Relaxed structures: amorphous Ge18S32Te32Se18

A learned potential made each cell by melting and quenching, and DFT then relaxed it at 0 K.

A cell of the glass, with its volume free (18 Ge, 32 S, 18 Se and 32 Te atoms), relaxed in r2SCAN+rVV10:
100
Lattice="14.5784 0 0 0 14.5784 0 0 0 14.5784" pbc="T T T"
Te 12.807 6.417 0.031
Te 10.112 4.286 0.082
S 2.943 13.193 0.143
Te 0.469 1.377 0.366
Te 0.468 7.884 0.442
Se 7.847 1.348 0.976
S 4.462 1.925 1.088
Ge 8.188 13.6 1.074
S 11.517 1.351 1.296
Ge 4.067 5.477 1.478
S 6.315 12.551 1.582
S 13.021 12.809 1.586
Se 6.395 5.011 1.73
S 12.452 10.86 1.651
S 3.658 7.646 1.889
Se 7.519 8.857 1.976
Ge 11.346 14.067 2.543
Se 11.175 7.504 2.946
S 9.449 12.957 2.856
Te 0.841 1.709 3.125
S 3.304 4.696 3.432
Se 4.13 10.56 3.484
S 9.211 4.118 3.68
Se 12.846 4.064 3.744
Ge 6.038 9.19 3.836
Te 0.423 11.679 3.896
Ge 3.601 6.852 3.993
Te 0.024 7.235 4.043
Te 2.046 14.025 4.051
Ge 10.944 5.464 4.18
S 12.285 0.098 4.474
Te 10.503 9.13 4.83
S 5.557 7.304 4.979
S 14.136 5.075 5.184
Se 6.836 12.27 5.224
S 2.008 7.703 5.289
S 7.411 10.17 5.372
Se 8.575 0.977 5.574
Te 4.248 11.805 5.735
Ge 8.962 3.314 5.777
Te 13.135 9.706 5.755
Ge 10.692 14.554 6.035
Te 4.321 1.337 6.173
Se 1.365 11.101 6.173
Se 10.674 6.098 6.436
Se 2.749 3.286 6.469
S 7.103 4.366 6.471
Se 10.131 12.234 6.543
S 10.757 3.918 6.991
Te 14.244 1.965 7.219
S 12.12 11.569 7.192
Te 0.68 13.889 7.233
Te 11.934 0.791 8.172
S 14.559 6.767 8.179
Te 3.294 14.361 8.24
S 3.556 6.423 8.283
Te 8.075 8.054 8.254
Ge 3.512 4.216 8.567
Ge 7.098 4.098 8.709
Te 12.646 8.237 8.97
Te 6.629 14.145 9.055
Te 3.95 11.015 9.296
Se 8.918 2.723 9.408
S 5.218 3.046 9.404
Ge 1.659 6.344 9.545
Te 8.248 11.892 9.611
Te 0.244 10.812 9.71
Te 6.861 6.342 9.973
Te 9.848 9.176 10.016
Te 12.554 3.906 10.141
S 1.874 4.131 10.067
Te 11.312 6.273 10.546
Te 12.503 12.112 10.615
Se 2.234 12.324 10.68
Te 7.67 1.175 10.986
Se 5.084 9.524 10.989
Se 2.328 7.704 11.362
Te 0.223 1.132 11.491
Ge 6.727 11.15 11.604
Se 13.865 3.357 12.322
S 3.638 1.62 12.43
S 5.72 13.055 12.363
Te 0.441 9.023 12.466
Te 13.477 13.56 12.706
S 6.381 3.89 12.799
S 10.195 2.615 12.866
S 7.893 10.276 13.343
S 5.614 7.379 13.416
S 8.969 6.054 13.538
Se 9.597 13.329 13.733
Ge 4.523 3.154 13.772
Te 10.98 8.596 13.948
Ge 6.835 5.649 14.099
S 3.108 4.859 14.153
S 12.441 10.415 14.154
Ge 4.994 12.373 14.346
Ge 2.951 0.813 14.427
Ge 9.861 1.023 14.372
Ge 6.321 9.2 14.541
S 4.351 10.242 14.5

A cell of the glass, with its volume free (18 Ge, 32 S, 18 Se and 32 Te atoms), relaxed in r2SCAN+rVV10:
100
Lattice="14.6054 0 0 0 14.6054 0 0 0 14.6054" pbc="T T T"
Se 8.276 0.285 -0.001
Te 1.343 7.913 0.097
Ge 3.965 5.559 0.887
Te 12.729 8.079 0.99
Te 10.344 13.713 1
S 5.751 4.238 1.134
Te 7.246 11.017 1.233
S 8.239 6.642 1.314
S 0.654 11.173 1.332
Te 12.865 10.769 1.705
Te 4.626 2.292 2.05
S 8.607 2.952 2.071
Se 6.213 13.077 2.319
S 13.636 13.906 2.536
Te 9.606 11.087 2.611
S 14.5 5.142 2.726
Ge 8.772 5.093 2.779
S 3.957 10.262 2.848
S 12.173 2.279 2.937
Se 2.761 13.897 2.883
Ge 0.792 12.602 3.021
S 3.39 5.783 3.091
S 10.927 5.535 3.204
Te 1.433 7.127 3.155
Te 6.582 7.632 3.192
S 9.686 14.362 3.471
Ge 4.369 12.306 3.635
Ge 8.751 1.692 3.924
Ge 13.488 0.896 4.102
S 0.87 1.901 4.204
Ge 11.443 3.759 4.446
Ge 0.194 3.98 4.601
Se 7.268 5.547 4.564
Te 9.097 9.009 4.657
Te 3.202 9.071 4.809
Te 6.701 0.524 5.039
Se 0.516 11.368 5.026
S 5.174 7.924 5.441
Se 9.611 3 5.717
S 1.32 6.785 5.816
S 13.025 4.171 5.943
S 12.626 0.037 5.971
Se 5.488 2.502 6.02
Se 1.966 4.716 5.992
Se 12.322 7.773 6.019
Te 11.356 10.148 6.041
Se 4.404 12.319 6.047
Te 7.144 10.339 6.231
Ge 2.056 12.378 6.539
S 1.759 14.566 6.733
Te 10.23 6.511 6.863
Ge 14.283 0.015 7.508
Te 8.509 12.285 7.576
S 4.732 4.712 8.185
Ge 5.846 2.8 8.336
Se 1.551 11.227 8.496
Se 14.373 2.046 8.742
Se 11.161 5.191 8.792
S 7.974 3.22 9.027
Te 13.759 8.089 9.148
Te 13.858 12.575 9.111
Te 0.378 5.626 9.183
Te 11.928 2.147 9.32
Se 7.511 7.015 9.284
S 5.027 1.036 9.451
Se 9.382 10.91 9.552
S 5.653 9.94 9.925
S 3.603 7.199 10.163
Ge 4.092 5.041 10.275
Ge 7.629 4.932 10.406
Te 11.434 7.372 10.367
Se 9.363 0.224 10.628
S 2.47 3.565 10.779
Te 11.898 14.435 10.94
S 2.124 14.564 10.875
Ge 7.494 10.807 10.987
Ge 3.596 1.626 11.073
Te 5.938 7.893 11.173
S 5.789 4.698 11.707
Se 11.789 9.804 11.823
Te 0.86 6.617 11.933
Se 6.604 12.785 11.908
Te 13.406 4.794 12.029
S 9.114 5.477 11.978
Te 3.082 11.029 12.116
Te 0.273 10.519 12.213
S 7.831 9.237 12.499
Ge 8.713 13.657 12.598
S 14.274 12.804 12.844
S 4.661 1.565 13.025
Ge 1.606 13.936 12.982
Te 9.953 3.498 13.177
S 10.357 12.391 13.251
Te 10.718 8.565 13.728
S 3.134 12.597 13.922
S 2.451 4.453 14.287
Te 4.166 7.889 14.403
Te 0.854 1.255 14.499
Ge 3.167 2.345 14.523
Te 12.03 4.671 14.483

A cell of the glass, with its volume free (18 Ge, 32 S, 18 Se and 32 Te atoms), relaxed in r2SCAN+rVV10:
100
Lattice="14.6263 0 0 0 14.6263 0 0 0 14.6263" pbc="T T T"
Ge 14.023 12.713 0.03
Ge 2.566 14.268 0.028
Se 8.907 3.556 0.074
Te 0.093 8.224 0.392
Te 11.177 4.776 0.622
Te 3.974 7.953 0.558
Te 9.959 8.015 0.571
S 3.374 1.514 1.022
Te 5.652 12.141 1.247
Se 6.26 7.116 1.327
Se 12.29 11.687 1.289
S 0.969 13.503 1.422
Ge 0.984 4.54 1.613
Te 6.525 0.221 1.749
S 3.158 5.044 1.716
Se 13.997 6.275 1.886
S 0.859 9.621 2.198
Te 7.663 3.454 2.279
Te 8.222 10.655 2.542
Ge 13.491 10.39 2.849
Se 10.922 4.86 3.144
Se 8.43 14.228 3.327
Te 9.965 2.492 3.455
Te 7.045 8.285 3.469
S 12.009 8.82 3.54
S 0.923 3.46 3.604
Ge 3.053 4.195 3.814
S 4.73 2.856 4.181
Te 4.552 10.13 4.152
Te 3.588 14.441 4.539
S 13.687 11.439 4.83
Te 2.412 11.979 4.81
S 12.591 2.005 5.017
Se 3.106 5.99 5.349
Te 0.212 1.129 5.435
Ge 12.043 10.04 5.426
Te 7.653 0.652 5.549
S 10.023 11.021 5.539
S 6.835 5.511 5.703
Se 13.297 5.612 5.929
S 9.902 7.129 5.928
Te 5.695 13.497 6.167
Ge 12.35 3.545 6.641
Te 4.495 8.885 6.641
Se 4.549 2.669 6.742
Ge 4.85 5.034 6.667
S 10.126 3.649 6.991
Ge 7.996 6.836 7.115
Ge 11.792 6.998 7.144
Te 13.821 13.834 7.149
S 12.722 9.033 7.292
Te 7.042 9.243 7.539
Te 9.907 12.441 7.455
Te 2.518 11.498 7.91
S 1.416 7.846 8.158
Se 1.472 4.145 8.317
S 13.317 2.817 8.538
Te 1.751 14.073 8.551
Te 12.087 0.785 8.712
S 4.766 5.945 8.717
S 7.22 2.084 8.951
Ge 10.064 4.645 8.991
S 8.151 5.808 9.102
Ge 2.528 6.116 9.066
Se 9.659 10.628 9.27
Se 11.733 6.282 9.389
Te 4.693 2.566 9.534
Te 6.417 12.989 9.545
S 2.061 2.757 9.899
Se 13.347 12.069 9.991
Ge 1.452 8.61 10.288
Te 4.266 14.464 10.354
Se 2.529 10.661 10.509
Ge 11.099 11.835 10.727
Se 10.254 3.135 10.829
S 10.198 13.91 10.859
Ge 7.922 2.553 10.962
S 2.429 6.78 11.192
S 14.035 8.496 11.255
Se 5.671 7.91 11.528
Te 8.166 8.691 11.589
S 6.86 4.438 11.693
Ge 13.601 10.598 11.837
S 7.017 12.203 11.778
Ge 8.539 13.744 12.36
S 7.503 1.089 12.605
S 11.476 10.634 12.575
Te 9.814 6.835 12.693
S 1.808 0.632 12.765
S 3.484 4.098 12.863
Te 4.59 9.587 13.086
Se 13.048 14.288 13.181
S 0.51 11.238 13.348
Te 5.754 4.109 13.771
Ge 2.367 2.486 13.9
S 4.169 12.923 13.989
S 0.379 3.391 14.449
Te 8.108 9.982 14.399
Te 11.14 0.629 14.53
Se 9.559 13.257 14.46

A cell of the glass, with its volume free (18 Ge, 32 S, 18 Se and 32 Te atoms), relaxed in r2SCAN+rVV10:
100
Lattice="14.5636 0 0 0 14.5636 0 0 0 14.5636" pbc="T T T"
Ge 6.683 1.96 0.389
Te 9.607 14.209 0.435
S 12.044 6.56 0.56
Te 2.352 8.921 0.675
Se 12.7 10.09 0.844
S 2.509 3.097 1.357
S 10.766 5.213 1.422
Se 7.284 7.248 1.391
S 8.419 2.826 1.526
Ge 1.652 5.191 1.581
Te 1.365 13.083 1.73
S 5.249 0.974 1.83
Te 4.629 11.604 2.036
Se 3.244 6.892 2.055
Ge 12.319 8.125 2.16
Te 12.507 1.795 2.288
Te 11.706 11.929 2.344
Ge 9.216 6.548 2.398
Se 7.133 12.149 2.381
S 5.502 4.557 2.745
Ge 4.24 2.75 2.756
Ge 7.43 3.617 3.37
S 10.429 8.195 3.353
Te 14.508 5.314 3.568
Se 14.189 7.875 3.61
Te 0.436 1.948 3.651
Te 13.993 12.524 3.753
S 9.895 14.21 4.064
S 8.664 5.26 4.224
Te 5.322 7.88 4.224
Te 10.923 1.943 4.496
Te 2.11 10.191 4.573
S 3.531 2.27 4.827
Se 7.261 1.78 4.864
Te 6.627 12.141 4.96
Te 2.863 12.818 5.041
Te 12.11 4.633 5.642
S 3.633 8.749 5.74
Se 8.808 11.216 5.826
Se 14.304 1.153 5.939
Te 7.513 8.274 5.902
Ge 9.9 13.33 6.104
Ge 5.378 2.373 6.151
Se 12.205 13.212 6.775
S 1.5 4.08 6.915
Ge 13.963 3.271 6.982
S 5.992 4.281 7.148
Te 9.613 4.383 7.124
S 0.689 7.6 7.251
Se 12.376 9.566 7.332
Se 4.927 0.526 7.548
Te 1.522 12.969 7.528
S 8.853 0.117 7.598
Te 5.218 11.389 8.205
Ge 1.577 5.836 8.269
Te 6.475 8.928 8.319
S 3.652 6.576 8.548
Te 2.558 10.652 8.516
Ge 12.04 11.617 8.493
S 12.293 6.26 8.719
Ge 13.604 8.074 8.67
Ge 4.853 4.763 9.043
S 13.376 2.754 9.072
S 9.933 3.321 9.225
S 10.008 11.463 9.367
Ge 9.274 13.591 9.514
Ge 4.903 1.451 9.737
S 3.525 3.202 9.873
Ge 13.375 4.803 9.999
S 13.608 12.168 10.005
S 6.992 1.933 10.327
S 9.379 6.877 10.34
Te 1.601 0.449 10.417
S 0.894 5.471 10.377
Se 7.151 12.987 10.372
S 6.284 5.539 10.578
S 14.553 8.686 10.601
Ge 10.155 4.827 10.898
S 3.871 14.376 10.898
Te 10.882 0.463 10.978
S 10.458 8.095 11.535
Se 6.574 9.537 11.516
Te 13.16 10.384 11.545
Ge 6.838 3.683 11.726
S 12.204 4.668 11.879
Se 1.291 2.085 12.389
Te 7.517 11.579 12.613
Te 3.066 11.069 12.711
Se 8.921 4.03 12.772
Te 10.678 12.974 12.788
Te 4.645 8.901 13.316
Se 5.325 3.315 13.527
Te 13.798 1.172 13.583
Te 8.863 7.952 13.577
S 7.614 0.382 13.699
Se 1.116 5.513 13.828
Te 14.456 13.11 13.997
Se 0.361 7.699 14.115
S 9.216 10.152 14.182
Te 4.241 13.068 14.274

A cell of the glass, with its volume free (18 Ge, 32 S, 18 Se and 32 Te atoms), relaxed in r2SCAN+rVV10:
100
Lattice="14.6473 0 0 0 14.6473 0 0 0 14.6473" pbc="T T T"
Te 11.351 0.364 0.023
Te 10.205 4.349 0.31
Se 13.643 9.042 0.264
Se 4.705 11.614 0.251
Te 11.944 10.94 0.477
Te 0.929 11.291 0.526
S 3.218 8.346 0.624
Te 5.775 0.973 0.728
Te 11.146 6.89 0.906
S 13.643 0.749 1.002
S 5.212 5.297 1.625
Se 9.053 8.018 1.578
Se 3.634 1.643 1.955
S 1.721 4.803 2.075
Ge 4.394 7.31 2.246
Te 7.909 1.67 2.285
Ge 3.726 3.93 2.614
S 5.934 8.912 2.581
Se 12.932 4.381 2.656
Ge 13.224 2.006 2.768
S 11.619 10.088 3.176
Te 9.992 12.263 3.235
Te 5.407 12.602 3.43
Se 3.112 11.044 3.487
S 11.405 1.092 3.706
S 14.336 12.567 3.707
Ge 0.369 4.306 3.785
Se 0.584 1.956 4.045
Te 7.91 14.178 4.041
S 3.181 7.253 4.113
Se 0.292 8.875 4.266
Ge 13.347 10.664 4.406
Ge 6.511 8.451 4.732
Ge 1.717 12.428 4.733
S 6.557 6.218 4.947
Se 3.993 3.637 4.964
S 11.944 6.767 5.19
Te 8.996 8.853 5.212
Se 2.744 14.529 5.225
Ge 4.405 5.918 5.426
Se 9.005 11.33 5.448
S 9.741 3.957 5.622
Ge 11.113 2.164 5.657
S 0.723 5.431 5.702
Ge 14.049 7.251 5.729
Se 4.734 13.416 5.761
S 5.213 9.477 6.247
S 12.935 3.25 6.378
S 12.427 11.098 6.423
Ge 11.532 4.987 6.487
S 13.769 14.599 6.569
S 1.341 11.565 6.805
Se 10.343 0.471 7.144
Ge 13.997 12.445 7.194
Te 7.903 1.173 7.342
S 3.97 6.345 7.558
S 14.266 7.912 7.854
Ge 5.507 7.99 7.941
S 7.502 7.084 8.173
Te 7.13 12.207 8.17
S 11.248 5.561 8.624
Ge 14.053 0.336 8.75
Te 10.669 9.56 8.803
Ge 12.296 7.548 8.871
Te 8.131 3.344 9.121
S 1.398 1.252 9.216
Te 2.946 10.12 9.225
Se 5.121 13.302 9.266
Se 5.667 2.792 9.426
S 0.327 4.811 9.393
S 13.751 12.846 9.402
S 12.791 1.857 9.802
S 4.927 8.824 9.925
Te 8.675 8.157 10.163
Ge 6.077 0.597 10.342
Ge 0.158 2.77 10.291
Te 8.5 11.986 10.536
Te 8.72 0.31 11.028
Ge 0.061 6.036 11.248
Se 12.977 7.655 11.15
Te 2.669 11.885 11.321
S 3.433 2.034 11.732
Te 7.733 5.35 11.661
Se 2.205 6.919 11.759
S 4.621 0.447 12.115
Te 10.259 4.385 12.245
Te 12.345 14.128 12.306
Te 12.234 11.327 12.354
Se 0.659 2.963 12.622
S 10.042 8.53 12.645
Te 0.656 10.344 12.648
Te 6.067 11.843 12.673
S 13.907 4.682 12.877
Te 4.118 3.921 13.259
S 8.534 0.182 13.384
Te 6.715 3.287 13.388
Te 8.202 9.104 13.918
Te 8.458 12.046 14.034
Te 1.724 6.698 14.314
Te 2.835 13.307 14.642

A cell of the glass, with its volume free (18 Ge, 32 S, 18 Se and 32 Te atoms), relaxed in r2SCAN+rVV10:
100
Lattice="14.5521 0 0 0 14.5521 0 0 0 14.5521" pbc="T T T"
Se 14.458 3.396 0.195
Ge 9.516 4.432 0.31
Te 12.987 11.354 0.376
S 0.98 14.196 0.405
S 9.079 2.315 0.673
Te 4.758 8.167 0.841
Ge 6.853 2.401 0.933
S 12.114 0.74 1.062
Ge 11.259 13.208 1.088
Ge 1.122 1.685 1.286
S 3.256 2.3 1.54
Se 13.493 6.832 1.483
Ge 11.159 7.246 1.468
S 6.23 4.363 1.827
Te 7.419 8.189 1.752
Te 4.376 10.708 1.884
Te 7.47 10.968 1.905
Te 1.536 10.077 1.955
Ge 13.892 4.6 2.184
S 9.779 5.642 2.186
S 6.509 0.671 2.318
Te 2.817 6.048 2.491
Se 10.554 9.018 2.92
Ge 12.752 1.534 3.031
S 10.065 12.816 2.968
S 12.104 3.654 3.124
S 0.379 1.214 3.355
Se 13.491 11.949 3.59
Se 2.683 13.131 3.747
Se 1.073 4.583 3.778
Te 5.611 3.764 4.126
Te 7.491 1.752 4.231
Te 2.443 7.999 4.414
Ge 11.662 13.218 4.485
Te 3.556 0.657 4.874
S 11.75 0.846 4.879
Te 12.218 8.847 4.864
Te 7.071 7.504 5.022
Te 5.138 10.167 5.028
Te 7.842 11.1 5.024
Ge 0.776 12.504 5.031
Se 12.064 6.437 5.565
Se 8.235 5.26 5.732
Se 1.718 10.69 6.272
Te 3.925 6.604 6.411
S 0.213 14.092 6.479
Se 11.144 12.305 6.598
S 4.818 14.172 6.682
Te 1.493 3.264 6.987
S 5.403 3.099 7.193
Te 10.082 6.212 7.219
Te 14.297 9.706 7.559
Ge 13.053 13.256 7.691
Te 7.103 7.975 7.889
Te 8.36 10.542 7.906
Te 4.665 9.527 7.954
Ge 4.499 1.297 8.136
S 8.897 0.867 8.236
Te 1.98 5.7 8.205
S 12.602 0.699 8.625
Se 2.249 1.682 8.808
Se 12.991 6.711 8.897
Te 5.853 11.808 9.048
Te 5.332 4.586 9.227
Se 13.833 11.565 9.206
Se 3.134 12.172 9.475
Ge 10.613 0.37 9.585
Te 11.894 4.462 9.621
S 7.664 4.041 9.662
Ge 7.585 1.81 9.825
S 5.606 0.803 10.04
S 10.385 12.817 10.291
S 9.5 7.158 10.794
Te 14.124 3.53 10.857
Te 3.388 7.948 11.1
S 10.464 1.808 11.313
Te 13.29 7.44 11.326
Te 7.497 8.449 11.329
Se 0.362 13.919 11.273
Ge 3.15 11.469 11.711
S 8.533 1.29 11.793
Se 0.513 5.765 11.925
Te 5.423 6.331 12.076
S 4.603 9.818 12.139
Ge 11.486 12.996 12.247
S 13.09 0.064 12.322
Se 0.988 10.655 12.341
S 2.445 1.972 12.448
S 12.096 10.925 12.708
Ge 9.896 6.486 12.875
S 3.849 13.138 13.036
Ge 2 14.413 13.009
S 11.204 4.729 13.413
S 5.823 2.132 13.527
S 3.45 5.063 13.623
S 7.983 5.593 13.699
Se 9.761 13.463 13.834
Ge 3.768 2.939 13.988
Te 1.415 8.791 14.017
S 10.595 8.231 14.08
